Relaxed surfaces of MoO3ClLi (P21/m)

Miller indices refer to the conventional cell with roughly a = 3.9 Å, b = 3.7 Å, c = 12.6 Å, beta = 90.5°. A slab's termination, or an adsorbate's site, needn't be the most stable one. Unless it was free, the lattice is the bulk crystal's, which may come from another functional.

A (001) slab (2 Cl, 2 Li, 2 Mo and 6 O atoms), relaxed in r2SCAN+rVV10:
12
Lattice="3.6512 0 0 0 3.761 0 0 0 26.5213" pbc="T T F"
O 2.738 2.834 7.307
Mo 2.738 2.806 8.97
O 2.738 1.059 9.381
O 0.913 3.043 9.442
Li 0.913 0.88 11.991
Cl 2.738 2.827 12.034
Cl 0.913 0.934 14.487
Li 2.738 2.881 14.53
O 2.738 0.718 17.079
O 0.913 2.702 17.141
Mo 0.913 0.955 17.552
O 0.913 0.927 19.214

A (001) slab (4 Cl, 4 Li, 4 Mo and 12 O atoms), relaxed in r2SCAN+rVV10 with the first 12 atoms held:
24
Lattice="3.6512 0 0 0 3.761 0 0 0 39.3737" pbc="T T F"
Cl 0.913 0.932 14.491
Li 2.738 2.88 14.525
O 2.738 0.726 17.098
O 0.913 2.704 17.157
Mo 0.913 0.96 17.569
O 0.913 0.932 19.231
O 2.738 2.821 20.142
Mo 2.738 2.793 21.805
O 2.738 1.049 22.217
O 0.913 3.028 22.276
Li 0.913 0.873 24.849
Cl 2.738 2.821 24.883
O 2.738 2.834 7.307
Mo 2.738 2.806 8.97
O 2.738 1.059 9.381
O 0.913 3.043 9.442
Li 0.913 0.88 11.991
Cl 2.738 2.827 12.034
Cl 0.913 0.926 27.339
Li 2.738 2.873 27.383
O 2.738 0.711 29.932
O 0.913 2.694 29.993
Mo 0.913 0.948 30.404
O 0.913 0.92 32.066
